Relaxed surfaces of Hf2Ti (P-6m2)

Miller indices refer to the conventional cell with roughly a = 4.9 Å, c = 3.0 Å. A slab's termination, or an adsorbate's site, needn't be the most stable one. Unless it was free, the lattice is the bulk crystal's, which may come from another functional.

A (10-11) slab (8 Hf and 4 Ti atoms, net moment 4.4 μB), relaxed in r2SCAN with the first 6 atoms held:
12
Lattice="4.844 0 0 2.422 5.1798 0 0 0 23.2025" pbc="T T F"
Hf 2.422 1.541 9.961
Hf 4.844 3.565 10.371
Ti 4.844 0.408 10.781
Hf 2.422 3.323 12.421
Hf 2.422 0.167 12.832
Ti 4.844 2.191 13.242
Hf 4.844 4.973 7.479
Hf 4.844 1.829 8.037
Ti 2.422 3.89 8.438
Hf 2.422 5.159 14.897
Hf 2.422 1.979 15.166
Ti 4.844 3.794 15.544

A (10-11) slab (8 Hf and 4 Ti atoms, net moment 4.5 μB), relaxed in r2SCAN with the first 6 atoms held:
12
Lattice="4.844 0 0 2.422 5.1798 0 0 0 23.2025" pbc="T T F"
Hf 4.844 4.973 6.229
Hf 4.844 1.829 6.787
Ti 2.422 3.89 7.188
Hf 2.422 1.541 8.711
Hf 4.844 3.565 9.121
Ti 4.844 0.408 9.531
Hf 2.422 3.351 11.195
Hf 2.422 0.177 11.614
Ti 4.844 2.086 11.96
Hf 2.422 5.155 13.696
Hf 2.422 1.981 13.91
Ti 4.844 3.732 14.276

A (10-11) slab (8 Hf and 4 Ti atoms, net moment 4.5 μB), relaxed in r2SCAN with the first 6 atoms held:
12
Lattice="4.844 0 0 2.422 5.1798 0 0 0 23.2025" pbc="T T F"
Ti 4.844 3.794 6.409
Hf 2.422 1.979 6.787
Hf 2.422 5.159 7.055
Ti 4.844 2.191 8.711
Hf 2.422 0.167 9.121
Hf 2.422 3.323 9.531
Ti 4.844 0.441 11.138
Hf 4.844 3.561 11.605
Hf 2.422 1.533 12.028
Ti 2.422 3.908 13.513
Hf 4.844 1.826 13.929
Hf 4.844 4.968 14.504

A (10-11) slab with Cl added as an adsorbate (1 Cl, 24 Hf and 12 Ti atoms, net moment 12.5 μB), relaxed in r2SCAN with the first 18 atoms held:
37
Lattice="7.266 5.1798 0 -7.266 5.1798 0 0 0 23.2025" pbc="T T F"
Hf -4.844 4.973 6.229
Hf 0 4.973 6.229
Hf 4.844 4.973 6.229
Hf 0 1.829 6.787
Hf -2.422 7.009 6.787
Hf 2.422 7.009 6.787
Ti -2.422 3.89 7.188
Ti 2.422 3.89 7.188
Ti 0 9.07 7.188
Hf -4.844 6.721 8.711
Hf 0 6.721 8.711
Hf 4.844 6.721 8.711
Hf -4.844 3.565 9.121
Hf 0 3.565 9.121
Hf 4.844 3.565 9.121
Ti 0 0.408 9.531
Ti -2.422 5.588 9.531
Ti 2.422 5.588 9.531
Hf -2.415 3.333 11.205
Hf 2.405 3.345 11.198
Hf 0.004 8.539 11.194
Hf 4.86 5.344 11.634
Hf -4.839 5.351 11.61
Hf -0.018 5.369 11.586
Ti -2.432 7.282 11.948
Ti 2.418 7.273 11.938
Ti -0.003 2.071 11.991
Hf -2.422 5.168 13.685
Hf 2.397 5.161 13.653
Hf 0.02 10.302 13.775
Hf 2.424 1.968 13.91
Hf 0.005 7.16 13.891
Hf -2.416 1.987 13.959
Ti 0.004 3.792 14.225
Ti -4.814 3.73 14.259
Ti 4.849 3.726 14.304
Cl 5.613 5.535 15.87

A (10-11) slab with Cl added as an adsorbate (1 Cl, 24 Hf and 12 Ti atoms, net moment 12.9 μB), relaxed in r2SCAN with the first 18 atoms held:
37
Lattice="7.266 5.1798 0 -7.266 5.1798 0 0 0 23.2025" pbc="T T F"
Ti -4.844 3.794 6.409
Ti 0 3.794 6.409
Ti 4.844 3.794 6.409
Hf -2.422 1.979 6.787
Hf 2.422 1.979 6.787
Hf 0 7.159 6.787
Hf -2.422 5.159 7.055
Hf 2.422 5.159 7.055
Hf 0 10.339 7.055
Ti 0 2.191 8.711
Ti -2.422 7.371 8.711
Ti 2.422 7.371 8.711
Hf -4.844 5.347 9.121
Hf 0 5.347 9.121
Hf 4.844 5.347 9.121
Hf -2.422 3.323 9.531
Hf 2.422 3.323 9.531
Hf 0 8.503 9.531
Ti 0.006 0.454 11.12
Ti -2.422 5.613 11.148
Ti 2.416 5.634 11.12
Hf 4.844 3.534 11.621
Hf -4.83 3.552 11.59
Hf -0.014 3.552 11.59
Hf -4.841 6.695 12.032
Hf -0.003 6.695 12.032
Hf 4.844 6.671 12.021
Ti 2.392 3.953 13.42
Ti 0.03 9.133 13.42
Ti -2.422 3.841 13.526
Hf 0.001 1.821 13.917
Hf 2.421 7 13.917
Hf -2.422 6.92 14.001
Hf -4.838 4.925 14.497
Hf -0.006 4.925 14.497
Hf 4.844 4.953 14.583
Cl -2.422 8.259 16.253

A (10-11) slab with Cl added as an adsorbate (1 Cl, 24 Hf and 12 Ti atoms, net moment 10.9 μB), relaxed in r2SCAN with the first 18 atoms held:
37
Lattice="7.266 5.1798 0 -7.266 5.1798 0 0 0 23.2025" pbc="T T F"
Ti -4.844 3.794 6.409
Ti 0 3.794 6.409
Ti 4.844 3.794 6.409
Hf -2.422 1.979 6.787
Hf 2.422 1.979 6.787
Hf 0 7.159 6.787
Hf -2.422 5.159 7.055
Hf 2.422 5.159 7.055
Hf 0 10.339 7.055
Ti 0 2.191 8.711
Ti -2.422 7.371 8.711
Ti 2.422 7.371 8.711
Hf -4.844 5.347 9.121
Hf 0 5.347 9.121
Hf 4.844 5.347 9.121
Hf -2.422 3.323 9.531
Hf 2.422 3.323 9.531
Hf 0 8.503 9.531
Ti 0.015 0.448 11.14
Ti -2.42 5.609 11.14
Ti 2.422 5.601 11.16
Hf -4.835 3.546 11.585
Hf 0.014 3.555 11.6
Hf 4.824 3.554 11.644
Hf -4.833 6.703 12.035
Hf 0 6.69 12.004
Hf 4.856 6.685 11.997
Ti -2.417 3.831 13.519
Ti 0.003 9.074 13.451
Ti 2.417 3.874 13.652
Hf 0.02 1.84 13.928
Hf 2.419 6.984 13.913
Hf -2.405 6.905 13.956
Hf -4.853 4.887 14.478
Hf -0.02 4.922 14.493
Hf 4.872 5.015 14.532
Cl 3.857 3.172 15.913

A (10-11) slab with OH added as an adsorbate (1 H, 24 Hf, 1 O and 12 Ti atoms, net moment 10.4 μB), relaxed in r2SCAN with the first 18 atoms held:
38
Lattice="7.266 5.1798 0 -7.266 5.1798 0 0 0 23.2025" pbc="T T F"
Ti -4.844 3.794 6.409
Ti 0 3.794 6.409
Ti 4.844 3.794 6.409
Hf -2.422 1.979 6.787
Hf 2.422 1.979 6.787
Hf 0 7.159 6.787
Hf -2.422 5.159 7.055
Hf 2.422 5.159 7.055
Hf 0 10.339 7.055
Ti 0 2.191 8.711
Ti -2.422 7.371 8.711
Ti 2.422 7.371 8.711
Hf -4.844 5.347 9.121
Hf 0 5.347 9.121
Hf 4.844 5.347 9.121
Hf -2.422 3.323 9.531
Hf 2.422 3.323 9.531
Hf 0 8.503 9.531
Ti 0.013 0.452 11.136
Ti -2.423 5.601 11.143
Ti 2.417 5.601 11.165
Hf -4.836 3.529 11.586
Hf 4.841 3.548 11.622
Hf 0.003 3.562 11.605
Hf -4.835 6.696 12.021
Hf -0.01 6.681 12.019
Hf 4.859 6.681 12.006
Ti -0.001 9.074 13.447
Ti -2.412 3.825 13.525
Ti 2.425 3.869 13.622
Hf 0.059 1.846 13.936
Hf 2.427 6.971 13.928
Hf -2.475 6.94 13.974
Hf -4.863 4.882 14.484
Hf -0.003 4.907 14.506
Hf 4.881 4.997 14.535
O 3.949 3.276 15.329
H 3.377 3.153 16.095

A (10-11) slab with OH added as an adsorbate (1 H, 24 Hf, 1 O and 12 Ti atoms, net moment 11.1 μB), relaxed in r2SCAN with the first 18 atoms held:
38
Lattice="7.266 5.1798 0 -7.266 5.1798 0 0 0 23.2025" pbc="T T F"
Ti -4.844 3.794 6.409
Ti 0 3.794 6.409
Ti 4.844 3.794 6.409
Hf -2.422 1.979 6.787
Hf 2.422 1.979 6.787
Hf 0 7.159 6.787
Hf -2.422 5.159 7.055
Hf 2.422 5.159 7.055
Hf 0 10.339 7.055
Ti 0 2.191 8.711
Ti -2.422 7.371 8.711
Ti 2.422 7.371 8.711
Hf -4.844 5.347 9.121
Hf 0 5.347 9.121
Hf 4.844 5.347 9.121
Hf -2.422 3.323 9.531
Hf 2.422 3.323 9.531
Hf 0 8.503 9.531
Ti 0.004 0.456 11.118
Ti -2.425 5.604 11.147
Ti 2.414 5.634 11.127
Hf -4.821 3.542 11.591
Hf -0.013 3.532 11.583
Hf 4.846 3.53 11.627
Hf -4.841 6.665 12.032
Hf -0.015 6.676 12.029
Hf 4.839 6.657 12.028
Ti 2.403 3.915 13.399
Ti 0.06 9.134 13.388
Ti -2.416 3.822 13.523
Hf -0.003 1.793 13.931
Hf 2.383 6.989 13.931
Hf -2.407 6.914 14.022
Hf -4.837 4.886 14.519
Hf 0.008 4.871 14.505
Hf 4.839 4.876 14.583
O -2.163 8.292 15.686
H -1.366 8.193 16.225

A (10-11) slab with OH added as an adsorbate (1 H, 24 Hf, 1 O and 12 Ti atoms, net moment 15.2 μB), relaxed in r2SCAN with the first 18 atoms held:
38
Lattice="7.266 5.1798 0 -7.266 5.1798 0 0 0 23.2025" pbc="T T F"
Hf -4.844 4.973 6.229
Hf 0 4.973 6.229
Hf 4.844 4.973 6.229
Hf 0 1.829 6.787
Hf -2.422 7.009 6.787
Hf 2.422 7.009 6.787
Ti -2.422 3.89 7.188
Ti 2.422 3.89 7.188
Ti 0 9.07 7.188
Hf -4.844 6.721 8.711
Hf 0 6.721 8.711
Hf 4.844 6.721 8.711
Hf -4.844 3.565 9.121
Hf 0 3.565 9.121
Hf 4.844 3.565 9.121
Ti 0 0.408 9.531
Ti -2.422 5.588 9.531
Ti 2.422 5.588 9.531
Hf -2.386 3.361 11.198
Hf -0.036 8.54 11.198
Hf 2.422 3.363 11.261
Hf -4.844 5.329 11.586
Hf 0.015 5.356 11.627
Hf 4.829 5.356 11.627
Ti 0.008 2.027 11.943
Ti -2.43 7.207 11.943
Ti 2.422 7.335 11.893
Hf -2.454 5.138 13.733
Hf 0.032 10.318 13.733
Hf 2.422 5.312 13.757
Hf 2.422 1.886 13.913
Hf -2.412 2.005 13.91
Hf -0.01 7.184 13.91
Ti 0.021 3.685 14.12
Ti 4.823 3.685 14.12
Ti -4.844 3.641 14.282
O 2.422 3.66 15.195
H 2.422 3.724 16.156
